Relaxed structures: Al0.6875Ga0.3125N/Al0.125Ga0.875N on GaN(0001)

Each layer is strained to the substrate's lattice, and an alloy is one quasirandom cell.

A superlattice of the two layers (Al21Ga27N48), relaxed in r2SCAN:
96
Lattice="6.364 0 0 -3.182 5.5114 0 0 0 30.4401" pbc="T T T"
N -0.041 3.649 0.604
N 1.587 0.917 0.68
N 4.773 0.96 0.669
N 3.218 3.654 0.666
Al 0.002 1.844 1.233
Al 3.176 1.837 1.236
Al -1.586 4.59 1.234
Ga 1.581 4.585 1.228
N 0.035 1.862 3.129
N 3.145 1.857 3.128
N -1.588 4.591 3.141
N 1.587 4.551 3.179
Al 1.591 0.917 3.718
Ga 4.771 0.924 3.733
Al -0.007 3.673 3.735
Al 3.187 3.672 3.724
N 1.592 0.917 5.618
N -0.003 3.675 5.63
N 3.184 3.673 5.619
N 4.771 0.919 5.685
Al 0.007 1.838 6.198
Al 3.174 1.842 6.207
Al -1.595 4.593 6.195
Al 1.594 4.584 6.208
N 0.006 1.836 8.082
N 3.176 1.878 8.1
N -1.628 4.575 8.09
N 1.627 4.569 8.107
Ga 1.592 0.915 8.728
Ga 4.772 0.921 8.715
Ga -0.005 3.675 8.716
Al 3.187 3.673 8.716
N 3.223 3.654 10.62
N 1.593 0.915 10.695
N 4.774 0.959 10.678
N -0.037 3.655 10.673
Al 0.005 1.838 11.245
Al 3.18 1.843 11.242
Al -1.594 4.591 11.248
Ga 1.598 4.587 11.241
N 0.037 1.858 13.134
N 3.147 1.86 13.14
N -1.591 4.593 13.154
N 1.593 4.552 13.192
Al 1.588 0.919 13.73
Ga 4.778 0.926 13.747
Al -0.006 3.669 13.736
Al 3.189 3.673 13.738
N 1.554 0.937 15.635
N -0.003 3.632 15.633
N 3.185 3.676 15.626
N 4.81 0.939 15.7
Al 0.007 1.844 16.271
Ga 3.174 1.839 16.267
Ga -1.586 4.593 16.267
Ga 1.587 4.584 16.271
N 3.18 1.84 18.218
N 0.005 1.881 18.179
N -1.555 4.575 18.232
N 1.557 4.571 18.235
Ga 1.585 0.922 18.833
Ga 4.782 0.923 18.823
Al 0.001 3.669 18.827
Ga 3.183 3.678 18.841
N 0 3.672 20.732
N 1.59 0.92 20.792
N 4.776 0.92 20.785
N 3.183 3.675 20.8
Ga 0 1.844 21.41
Ga 3.183 1.835 21.42
Ga -1.582 4.59 21.411
Ga 1.583 4.591 21.408
N -0.001 1.84 23.368
N 3.183 1.834 23.384
N -1.586 4.593 23.376
N 1.586 4.594 23.373
Ga 1.586 0.92 24.009
Ga 4.778 0.919 24.011
Ga 0.001 3.671 24.012
Ga 3.181 3.677 23.998
N 1.552 0.938 25.977
N 4.811 0.937 25.981
N 0.001 3.633 25.975
N 3.181 3.678 25.958
Al 0.001 1.84 26.584
Ga 3.181 1.835 26.574
Ga -1.587 4.594 26.584
Ga 1.587 4.592 26.592
N 3.18 1.836 28.527
N 0.002 1.879 28.492
N -1.555 4.576 28.545
N 1.555 4.574 28.559
Ga 1.583 0.921 29.149
Ga 4.78 0.926 29.147
Al -0.005 3.666 29.141
Ga 3.186 3.675 29.151

A superlattice of the two layers (Al21Ga27N48), relaxed in r2SCAN:
96
Lattice="6.364 0 0 -3.182 5.5114 0 0 0 30.4401" pbc="T T T"
N 0.035 1.861 0.661
N 3.145 1.857 0.658
N 1.586 4.549 0.653
N -1.588 4.591 0.674
Al 1.591 0.917 1.235
Ga 4.771 0.915 1.238
Al -0.001 3.677 1.243
Al 3.181 3.675 1.23
N 1.592 0.917 3.132
N 0 3.677 3.14
N 3.18 3.675 3.127
N 4.771 0.916 3.193
Al 0.006 1.839 3.707
Al 3.175 1.843 3.715
Al -1.595 4.592 3.704
Al 1.594 4.585 3.723
N 0.005 1.837 5.591
N 3.177 1.878 5.609
N -1.628 4.575 5.6
N 1.626 4.57 5.62
Ga 1.592 0.915 6.237
Ga 4.772 0.922 6.227
Ga -0.006 3.675 6.228
Al 3.187 3.673 6.226
N 3.223 3.653 8.128
N 1.592 0.915 8.205
N 4.774 0.959 8.19
N -0.037 3.654 8.185
Ga 1.599 4.586 8.749
Al 0.005 1.838 8.759
Al 3.18 1.844 8.751
Al -1.596 4.59 8.758
N 3.146 1.862 10.648
N 0.037 1.858 10.651
N -1.594 4.591 10.663
N 1.595 4.551 10.7
Al 1.591 0.918 11.241
Al -0.006 3.672 11.246
Ga 4.774 0.925 11.253
Al 3.189 3.673 11.255
N 1.59 0.917 13.142
N -0.003 3.673 13.14
N 4.775 0.919 13.205
N 3.185 3.675 13.151
Al 0.006 1.843 13.729
Al 3.176 1.839 13.722
Al -1.587 4.591 13.72
Al 1.588 4.584 13.725
N 3.178 1.839 15.606
N 0.003 1.879 15.623
N -1.556 4.573 15.618
N 1.556 4.569 15.621
Ga 1.59 0.917 16.244
Ga 4.773 0.917 16.236
Al 0 3.675 16.237
Ga 3.182 3.676 16.243
N -0.001 3.676 18.142
N 1.591 0.918 18.201
N 4.772 0.918 18.196
N 3.182 3.675 18.203
Ga -0.001 1.845 18.812
Ga 3.182 1.836 18.828
Ga -1.583 4.59 18.82
Ga 1.583 4.59 18.817
N 0 1.84 20.772
N 3.182 1.835 20.792
N -1.586 4.593 20.784
N 1.586 4.593 20.782
Ga 1.586 0.92 21.416
Ga 4.778 0.92 21.417
Ga 0 3.671 21.419
Ga 3.181 3.677 21.407
N 1.553 0.938 23.386
N 4.811 0.938 23.387
N 0 3.633 23.381
N 3.182 3.678 23.366
Al 0 1.84 23.994
Ga 3.182 1.836 23.984
Ga -1.587 4.593 23.993
Ga 1.587 4.593 23.996
N 3.182 1.838 25.938
N 0 1.88 25.902
N -1.556 4.574 25.956
N 1.556 4.574 25.96
Al -0.001 3.669 26.547
Ga 1.583 0.921 26.551
Ga 4.781 0.923 26.555
Ga 3.184 3.678 26.559
N 1.587 0.918 28.51
N 4.775 0.92 28.519
N -0.003 3.671 28.452
N 3.183 3.676 28.515
Ga 0.002 1.847 29.137
Ga 3.178 1.838 29.138
Ga -1.584 4.589 29.137
Ga 1.582 4.585 29.126
